Relaxed structures: amorphous Sb54Ge15Se31

A learned potential made each cell by melting and quenching, and DFT then relaxed it at 0 K.

A cell of the glass, with its volume free (15 Ge, 54 Sb and 31 Se atoms), relaxed in r2SCAN+rVV10:
100
Lattice="14.5721 0 0 0 14.5721 0 0 0 14.5721" pbc="T T T"
Sb 5.368 8.072 0.042
Se 4.293 4.044 0.116
Ge 13.756 10.805 0.466
Se 9.137 13.526 0.515
Se 5.329 11.455 0.79
Sb 1.712 11.468 1.018
Ge 11.48 13.905 1.029
Sb 0.932 3.414 1.106
Sb 11.088 7.227 1.055
Sb 5.885 1.427 1.196
Sb 11.866 1.917 1.43
Sb 8.154 5.154 1.42
Sb 9.879 9.699 1.911
Se 13.481 4.748 2.044
Sb 14.473 0.955 2.197
Ge 12.309 10.619 2.447
Se 4.617 7.156 2.544
Se 3.614 1.05 2.552
Sb 7.297 7.649 2.63
Sb 4.099 4.543 2.691
Ge 6.706 11.68 2.83
Se 0.889 8.443 2.966
Se 7.051 14.356 3.06
Sb 6.723 3.435 3.219
Se 1.042 12.484 3.419
Sb 12.148 13.027 3.499
Ge 13.295 8.922 3.972
Ge 4.874 14.32 4.129
Sb 10.395 5.429 4.236
Sb 0.292 5.456 4.186
Se 4.639 11.983 4.238
Sb 9.547 12.238 4.539
Sb 1.842 10.371 4.63
Ge 12.608 6.733 5.039
Sb 12.23 1.714 5.136
Se 10.489 9.849 5.235
Sb 0.247 2.863 5.498
Se 6.39 5.739 5.492
Sb 8.517 7.287 5.491
Se 14.031 10.316 5.83
Se 4.819 0.479 6.348
Sb 4.014 3.055 6.28
Sb 8.126 2.124 6.459
Se 7.201 10.774 6.535
Sb 10.62 3.664 6.582
Se 2.336 5.56 6.738
Se 1.293 14.376 6.718
Se 3.683 8.736 6.796
Se 9.79 13.329 6.864
Sb 13.22 14.245 7.079
Ge 7.287 13.13 7.424
Sb 6.435 4.151 7.59
Sb 2.003 11.938 7.56
Sb 12.541 6.647 7.733
Ge 5.362 10.044 7.863
Sb 10.224 10 7.862
Sb 0.129 3.706 8.25
Sb 9.757 7.115 8.267
Sb 13.026 9.443 8.381
Ge 2.592 2.672 8.55
Sb 3.442 6.857 8.613
Sb 9.947 1.434 8.768
Se 4.338 11.93 8.949
Se 6.413 8.242 9.033
Sb 13.213 1.454 9.385
Sb 14.457 12.154 9.542
Sb 3.074 0.297 9.652
Se 1.12 7.733 9.816
Sb 8.014 12.346 10.027
Se 6.531 1.638 10.239
Se 9.704 3.625 10.182
Se 3.591 4.051 10.302
Sb 8.161 9.401 10.618
Se 11.61 9.961 10.738
Sb 12.397 5.567 10.944
Sb 10.361 13.838 10.88
Sb 0.602 14.567 11.002
Sb 0.464 10.023 11.397
Ge 7.835 3.155 11.537
Sb 0.673 5.578 11.516
Sb 4.345 1.973 11.66
Se 6.661 5.201 11.868
Ge 11.643 7.933 11.932
Se 6.008 9.615 12.14
Sb 6.365 13.366 12.152
Sb 2.786 10.817 12.632
Sb 3.116 7.985 12.777
Ge 8.682 14.47 12.9
Sb 12.31 2.308 13.136
Se 0.307 2.914 13.164
Se 11.547 4.769 13.307
Sb 9.351 7.652 13.287
Se 8.557 2.203 13.617
Ge 6.973 11.252 13.641
Sb 12.944 12.881 13.567
Sb 9.592 10.541 13.755
Sb 13.265 8.397 14.032
Ge 6.173 5.51 14.2
Sb 0.982 6.722 14.194
Sb 0.893 14.044 14.444

A cell of the glass, with its volume free (15 Ge, 54 Sb and 31 Se atoms), relaxed in r2SCAN+rVV10:
100
Lattice="14.3822 0 0 0 14.3822 0 0 0 14.3822" pbc="T T T"
Se 9.572 6.355 0.017
Sb 1.184 13.628 0.023
Sb 14.124 5.037 0.122
Se 7.031 9.351 0.202
Ge 7.332 6.961 0.495
Sb 3.224 3.968 0.694
Ge 10.525 8.432 0.806
Sb 11.368 3.011 1.076
Ge 4.467 0.22 1.174
Sb 13.16 8.173 1.242
Sb 13.273 11.14 1.244
Sb 10.628 13.473 1.164
Sb 4.272 9.213 1.428
Ge 8.752 2.525 1.52
Sb 6.584 12.952 1.547
Sb 8.824 10.193 1.902
Se 4.74 2.38 2.178
Se 2.088 7.82 2.156
Se 2.636 13.516 2.255
Sb 5.854 5.807 2.409
Sb 1.223 4.904 2.631
Sb 12.428 0.858 2.721
Sb 8.594 0.19 2.867
Ge 7.984 4.338 3.091
Se 0.68 11.108 3.273
Se 0.652 2.411 3.422
Se 11.306 11.295 3.601
Se 13.164 7.796 3.778
Se 9.662 5.862 3.872
Sb 5.469 8.188 3.922
Sb 11.812 4.413 3.998
Sb 5.491 11.801 4.073
Ge 1.116 8.597 4.282
Sb 8.265 8.78 4.359
Sb 5.418 0.173 4.831
Sb 3.737 4.65 4.781
Ge 13.303 11.661 4.766
Se 7.366 2.92 4.898
Sb 11.006 1.839 5.039
Ge 2.099 2.492 5.346
Ge 7.526 10.995 5.714
Sb 2.664 14.231 5.721
Sb 9.633 12.71 5.823
Se 13.48 13.734 5.823
Se 2.131 6.373 5.899
Sb 2.891 10.658 6.308
Se 13.284 9.978 6.513
Sb 6.011 4.303 6.637
Se 12.022 5.185 6.625
Ge 12.852 2.784 6.998
Sb 7.58 6.754 7.077
Sb 3.765 8.016 7.166
Se 0.849 2.984 7.337
Ge 11.085 10.95 7.37
Se 10.128 8.817 7.532
Sb 6.141 14.019 7.55
Ge 9.809 5.324 7.768
Se 8.717 13.983 7.998
Sb 4.673 2.103 8.22
Se 8.928 3.131 8.193
Sb 6.848 9.866 8.168
Sb 0.772 10.732 8.244
Se 2.792 14.331 8.327
Sb 14.128 13.463 8.547
Sb 4.499 11.557 8.648
Sb 14.324 6.144 8.808
Sb 4.098 5.365 9.236
Se 12.341 2.361 9.331
Se 11.905 12.112 9.307
Sb 12.159 8.029 9.631
Sb 2.293 7.583 9.723
Sb 6.761 6.441 9.883
Se 10.579 5.957 9.952
Ge 7.706 3.895 10.13
Sb 8.618 11.245 10.081
Se 5.961 2.25 10.512
Sb 13.474 4.242 10.844
Sb 3.089 10.489 11.047
Sb 1.357 2.47 11.189
Sb 6.557 13.029 11.167
Sb 10.186 0.888 11.325
Se 0.253 13.39 11.387
Se 8.948 9.019 11.452
Se 4.942 8.769 11.705
Sb 14.093 10.902 11.731
Sb 3.523 4.218 11.852
Sb 9.385 3.515 12.178
Se 12.643 7.817 12.273
Sb 1.79 6.382 12.757
Ge 10.83 9.273 12.89
Se 11.773 11.491 12.889
Sb 3.587 0.11 13.016
Sb 4.727 11.85 13
Se 6.007 5.918 13.166
Sb 8.335 14.063 13.22
Sb 12.013 0.893 13.557
Ge 4.13 7.492 13.622
Sb 7.233 2.332 13.717
Se 1.132 10.792 14.028
Sb 0.92 2.413 14.085

A cell of the glass, with its volume free (15 Ge, 54 Sb and 31 Se atoms), relaxed in r2SCAN+rVV10:
100
Lattice="14.3948 0 0 0 14.3948 0 0 0 14.3948" pbc="T T T"
Sb 3.761 1.307 0.145
Sb 4.572 5.301 0.136
Sb 8.747 5.4 0.107
Sb 9.178 1.206 0.161
Sb 2.213 13.075 0.505
Sb 6.6 8.857 0.662
Sb 3.762 9.357 1.058
Se 13.16 6.437 1.156
Se 13.082 0.293 1.274
Ge 13.612 2.62 1.485
Ge 1.107 6.12 1.626
Se 0.256 9.57 1.722
Se 6.167 0.377 1.756
Sb 5.353 12.286 1.985
Sb 1.736 3.511 2.15
Sb 11.213 9.197 2.684
Sb 0.44 12.005 2.677
Sb 9.96 11.975 2.768
Sb 7.794 6.131 2.859
Se 11.971 3.067 3.101
Sb 5.636 2.648 3.175
Sb 8.519 3.061 3.368
Sb 11.487 5.68 3.445
Sb 7.423 10.743 3.498
Sb 1.229 7.98 3.6
Sb 8.65 0.085 3.96
Sb 5.174 5.813 4.029
Se 2.62 11.454 4.014
Se 1.234 0.674 4.206
Sb 8.995 8.235 4.282
Se 1.507 4.375 4.608
Ge 3.333 13.853 4.812
Sb 13.073 7.611 4.984
Se 10.941 0.071 5.271
Sb 5.077 8.493 5.253
Sb 5.081 1.767 5.82
Ge 1.018 2.381 5.921
Sb 6.088 11.777 5.895
Se 10.654 5.182 6.036
Se 13.716 11.394 5.985
Sb 8.853 3.359 6.218
Se 10.089 10.642 6.3
Ge 1.722 11.076 6.407
Sb 7.273 0.045 6.509
Se 13.089 2.417 6.489
Sb 6.122 4.515 6.46
Sb 2.828 7.453 6.808
Sb 0.15 6.001 6.898
Sb 7.24 7.779 7.025
Se 2.27 13.486 7.116
Ge 7.913 10.431 7.3
Sb 10.412 13.149 7.444
Sb 13.339 13.245 7.814
Sb 12.107 9.011 8.126
Sb 2.492 2.585 8.219
Ge 13.268 4.061 8.262
Sb 3.906 5.309 8.511
Sb 10.082 6.987 8.682
Sb 2.056 9.414 8.88
Se 14.172 7.551 8.998
Se 4.423 10.804 9.087
Ge 3.648 13.007 9.073
Se 5.491 0.05 9.176
Se 10.841 1.249 9.19
Se 8.106 11.505 9.417
Sb 5.667 7.861 9.472
Se 0.463 3.009 9.74
Sb 8.473 2.17 9.979
Ge 11.639 5.21 10.004
Se 13.755 11.927 10
Sb 11.529 10.468 10.634
Se 2.104 13.742 10.684
Ge 3.885 1.203 10.835
Se 5.477 3.576 10.786
Se 2.333 5.895 10.8
Sb 7.216 5.925 10.935
Ge 3.295 8.23 11.121
Sb 7.25 9.669 11.068
Sb 9.536 7.99 11.306
Sb 11.251 14.248 11.414
Sb 9.782 4.103 11.671
Se 13.082 6.321 11.67
Sb 8.38 0.026 11.996
Se 1.346 9.781 12.053
Ge 3.728 4.377 12.205
Se 5.209 0.234 12.732
Se 2.131 2.652 12.809
Ge 11.067 2.097 12.872
Sb 12.874 9.386 13.006
Sb 3.347 11.09 13.06
Ge 6.589 6.668 13.436
Sb 14.209 13.851 13.426
Se 13.192 3.213 13.522
Ge 11.947 5.427 13.624
Sb 6.629 11.51 13.859
Sb 2.504 7.251 14.011
Se 12.863 11.776 14.282
Sb 9.476 11.935 14.288
Se 7.402 3.15 14.373
Sb 10.229 9.075 14.375

A cell of the glass, with its volume free (15 Ge, 54 Sb and 31 Se atoms), relaxed in r2SCAN+rVV10:
100
Lattice="14.3716 0 0 0 14.3716 0 0 0 14.3716" pbc="T T T"
Ge 8.992 9.969 0.101
Sb 12.963 7.897 0.324
Ge 12.625 10.562 0.362
Se 1.78 13.305 0.469
Sb 9.676 14.337 0.62
Se 4.197 7.302 0.716
Sb 4.094 12.152 0.94
Sb 7.274 1.564 1.046
Sb 1.56 5.093 0.967
Sb 13.108 4.25 1.281
Se 6.89 9.983 1.279
Ge 3.333 3.204 1.588
Se 10.091 4.7 1.623
Ge 0.158 11.823 1.559
Se 10.586 10.789 1.684
Se 1.606 10.041 2.29
Sb 13.691 1.228 2.397
Se 5.448 4.243 2.401
Ge 6.015 6.804 2.354
Ge 0.011 8.265 2.659
Sb 9.547 6.972 2.842
Sb 10.867 0.965 3.051
Se 8.067 12.676 3.231
Sb 6.118 0.115 3.369
Se 13.676 13.034 3.38
Se 2.74 1.826 3.47
Sb 8.918 3.113 3.516
Ge 13.352 5.126 3.736
Sb 1.425 6.164 3.796
Ge 11.757 6.901 4.421
Se 12.926 8.993 4.409
Se 5.172 10.624 4.406
Sb 3.744 12.813 4.596
Se 8.233 5.71 4.686
Sb 4.596 7.342 4.751
Ge 7.314 11.302 5.04
Sb 5.132 4.5 5.07
Se 8.551 9.249 5.065
Se 6.863 1.635 5.275
Sb 2.408 3.609 5.317
Sb 9.666 14.05 5.511
Ge 12.934 3.643 5.657
Sb 2.303 10.178 5.779
Se 11.188 11.959 5.79
Se 13.555 1.367 6.017
Sb 10.259 3.598 6.18
Se 0.214 11.567 6.303
Sb 6.935 7.649 6.426
Sb 1.02 7.705 6.847
Se 2.212 0.516 7.032
Sb 11.103 6.392 6.996
Se 7.519 12.487 7.068
Sb 4.72 13.903 7.06
Sb 11.395 1.205 7.511
Sb 9.837 10.709 7.66
Sb 13.652 5.217 7.753
Sb 3.306 6.277 7.82
Se 6.115 4.233 8.174
Se 12.065 9.187 8.21
Se 6.096 9.559 8.182
Sb 3.492 11.325 8.292
Sb 8.189 2.682 8.516
Ge 13.89 10.779 8.453
Ge 1.675 13.304 8.775
Sb 1.915 3.213 8.889
Sb 8.921 6.898 9.258
Se 13.676 13.053 9.314
Sb 1.502 9.42 9.62
Sb 12.25 3.528 9.712
Sb 4.628 8 9.695
Se 10.309 12.358 9.666
Sb 4.404 1.832 9.839
Se 7.137 0.525 9.878
Sb 0.034 1.659 10.394
Sb 6.428 5.805 10.374
Sb 9.482 4.312 10.551
Sb 2.498 5.452 10.627
Sb 5.217 12.311 10.616
Sb 14.37 6.872 10.89
Sb 2.911 13.998 11.113
Sb 10.814 8.085 11.179
Se 10.597 1.112 11.292
Ge 10.412 10.765 11.413
Ge 8.27 0.593 12.052
Sb 4.93 3.525 12.216
Sb 1.188 10.722 12.215
Se 7.047 8.008 12.275
Sb 12.746 4.875 12.379
Se 12.432 11.579 12.559
Se 7.521 2.988 12.71
Se 8.535 11.477 12.686
Sb 4.05 10.714 12.761
Sb 0.59 3.046 12.857
Sb 1.1 7.968 13.322
Sb 11.07 2.159 13.627
Sb 9.284 7.448 13.566
Sb 3.483 1.59 13.79
Sb 5.659 14.101 13.779
Sb 13.534 0.698 13.921
Ge 5.564 8.846 13.97

A cell of the glass, with its volume free (15 Ge, 54 Sb and 31 Se atoms), relaxed in r2SCAN+rVV10:
100
Lattice="14.4188 0 0 0 14.4188 0 0 0 14.4188" pbc="T T T"
Sb 8.261 4.278 0.032
Sb 6.256 12.383 0.116
Ge 12.696 9.614 0.28
Sb 8.142 0.119 0.638
Sb 6.822 7.965 0.797
Ge 4.24 7.197 1.005
Ge 2.121 9.985 1.092
Sb 2.079 1.592 1.214
Se 10.698 2.161 1.289
Ge 11.53 6.328 1.406
Sb 13.071 4.094 1.593
Se 14.353 11.254 1.59
Ge 12.038 0.226 1.821
Sb 5.984 4.467 1.895
Se 10.933 12.594 1.871
Sb 4.436 0.229 2.137
Sb 0.933 5.825 2.396
Se 12.364 8.329 2.413
Se 9.419 6.095 2.469
Ge 5.547 11.517 2.655
Se 3.164 11.57 2.747
Sb 6.62 1.986 3.098
Sb 2.937 8.083 3.218
Sb 2.596 3.659 3.259
Se 13.764 0.628 3.382
Sb 9.502 3.279 3.649
Se 6.422 9.502 3.675
Sb 8.815 10.507 4.141
Sb 6.881 6.269 4.414
Sb 4.062 5.843 4.729
Se 6.226 13.034 4.66
Sb 13.817 6.385 4.844
Sb 12.018 4.157 4.914
Sb 3.956 0.021 4.996
Se 10.125 0.99 5.076
Sb 13.436 9.874 5.098
Sb 9.674 7.973 5.346
Se 1.43 2.747 5.434
Sb 12.625 1.328 5.646
Se 1.391 12.728 5.598
Sb 5.396 2.503 5.692
Se 7.956 4.368 5.837
Se 1.139 8.914 6.215
Sb 13.35 12.535 6.35
Ge 0.803 4.826 6.504
Se 4.287 10.128 6.47
Ge 8.147 10.767 6.733
Ge 5.9 11.789 6.876
Sb 7.376 0.851 7.002
Sb 10.47 5.425 7.088
Sb 11.628 9.176 7.243
Ge 2.095 10.979 7.238
Sb 2.96 6.16 7.331
Se 9.723 12.375 7.616
Sb 5.933 7.333 7.827
Sb 8.562 8.49 8.072
Se 12.481 6.892 8.16
Sb 5.168 13.93 8.305
Sb 3.872 3.67 8.489
Sb 10.708 3.067 8.735
Se 0.365 1.701 8.792
Sb 14.069 4.218 8.864
Sb 13.861 11.72 9.1
Sb 6.394 4.831 9.212
Sb 7.943 2.384 9.328
Sb 1.955 13.207 9.298
Sb 1.989 7.732 9.862
Ge 9.191 11.973 9.917
Se 12.191 13.559 9.961
Se 7.132 10.655 10.134
Sb 4.778 8.134 10.481
Sb 1.956 4.864 10.556
Se 3.443 11.553 10.717
Ge 13.509 0.951 10.776
Se 10.722 4.473 10.931
Se 10.638 10.354 10.951
Sb 5.69 13.171 11.127
Se 8.722 13.968 11.106
Se 8.399 7.274 11.329
Sb 1.707 0.685 11.527
Sb 4.938 1.782 11.749
Sb 4.992 5.529 11.792
Ge 8.545 9.594 11.871
Sb 13.082 6.522 12.209
Se 14.064 11.292 12.228
Sb 11.667 2.412 12.291
Sb 1.75 9.764 12.519
Sb 7.638 1.937 12.835
Ge 7.116 6.325 13.148
Sb 13.965 3.941 13.28
Se 10.936 6.905 13.581
Sb 10.13 13.008 13.606
Se 2.358 13.532 13.654
Sb 2.743 5.593 13.829
Se 0.173 7.948 13.95
Se 4.753 9.266 14.127
Ge 0.182 12.703 14.086
Se 13.312 0.321 14.184
Sb 4.139 3.083 14.28
Sb 8.575 10.651 14.348

A cell of the glass, with its volume free (15 Ge, 54 Sb and 31 Se atoms), relaxed in r2SCAN+rVV10:
100
Lattice="14.4377 0 0 0 14.4377 0 0 0 14.4377" pbc="T T T"
Se 1.797 12.921 0.339
Se 9.054 8.256 0.49
Ge 0.059 0.139 0.789
Ge 7.827 1.966 0.758
Sb 2.682 4.016 0.837
Sb 14.276 10.623 1.001
Se 9.089 14.345 0.974
Sb 13.707 4.174 1.122
Sb 6.738 11.004 1.089
Se 12.417 13.416 1.092
Sb 5.407 0.925 1.254
Sb 1.852 8.537 1.561
Sb 9.007 4.105 1.819
Se 12.452 8.613 1.901
Sb 11.482 2.611 2.053
Sb 5.208 4.31 2.233
Sb 0.781 2.049 2.59
Sb 4.511 12.28 2.71
Ge 13.95 5.651 3.349
Ge 2.626 10.431 3.348
Se 9.495 11.271 3.298
Se 0.448 11.501 3.395
Ge 14.317 8.114 3.515
Sb 10.418 8.864 3.699
Sb 10.041 0.568 3.818
Sb 4.233 6.497 3.888
Sb 6.687 8.102 3.902
Se 2.627 14.284 3.889
Sb 7.161 0.791 4.217
Sb 7.99 3.647 4.447
Se 1.41 4.617 4.443
Se 11.784 5.391 4.443
Se 13.602 1.189 4.484
Sb 11.301 12.417 4.88
Sb 6.243 12.18 4.987
Sb 4.14 1.824 5.406
Ge 1.004 0.131 5.615
Sb 2.871 9.15 5.69
Se 11.795 9.67 5.674
Sb 10.368 2.657 5.821
Sb 7.819 6.263 5.829
Ge 5.521 9.665 5.833
Sb 14.236 7.691 6.516
Sb 5.043 5.874 6.681
Sb 14.206 12.491 6.789
Sb 8.332 0.83 6.904
Sb 1.583 5.402 6.983
Sb 11.95 6.01 6.995
Sb 5.299 14.065 6.977
Se 2.083 1.691 7.107
Se 5.418 3.381 7.239
Sb 9.977 12.815 7.448
Sb 11.765 0.647 7.804
Sb 13.75 3.817 7.766
Sb 1.916 10.861 7.839
Se 8.678 8.614 7.943
Ge 6.486 9.496 8.141
Se 9.143 4.446 8.619
Sb 11.993 10.815 8.866
Se 6.79 11.76 8.914
Sb 14.363 9.092 9.077
Sb 3.344 13.59 9.082
Sb 14.113 14.231 9.133
Sb 7.893 2.293 9.452
Ge 10.337 1.231 10.005
Se 1.946 6.381 9.967
Sb 4.655 8.704 9.958
Ge 4.62 11.401 9.989
Sb 10.009 9.128 10.222
Se 12.238 6.613 10.255
Sb 0.051 4.525 10.522
Se 5.665 4.633 10.636
Ge 10.476 4.891 10.554
Se 5.205 0.24 10.664
Se 2.175 2.875 10.727
Sb 12.854 12.478 11.069
Ge 3.352 4.881 11.231
Se 11.64 2.93 11.258
Se 1.039 11.19 11.274
Se 10.267 13.66 11.252
Sb 8.213 10.979 11.622
Se 8.955 5.872 12.073
Sb 6.564 8.615 12.164
Sb 1.853 13.47 12.196
Sb 4.63 12.656 12.331
Ge 12.393 7.449 12.577
Se 12.135 9.801 12.704
Se 7.946 2.408 12.832
Ge 5.938 3.726 12.874
Sb 2.137 8.236 13.029
Se 14.049 1.284 13.188
Sb 3.882 2.039 13.492
Ge 3.442 5.919 13.517
Se 0.04 6.676 13.499
Se 4.987 9.871 13.876
Sb 6.938 13.442 13.912
Sb 11.439 0.961 14.043
Sb 9.878 10.559 14.002
Sb 10.532 6.272 14.107
Sb 5.991 5.95 14.391
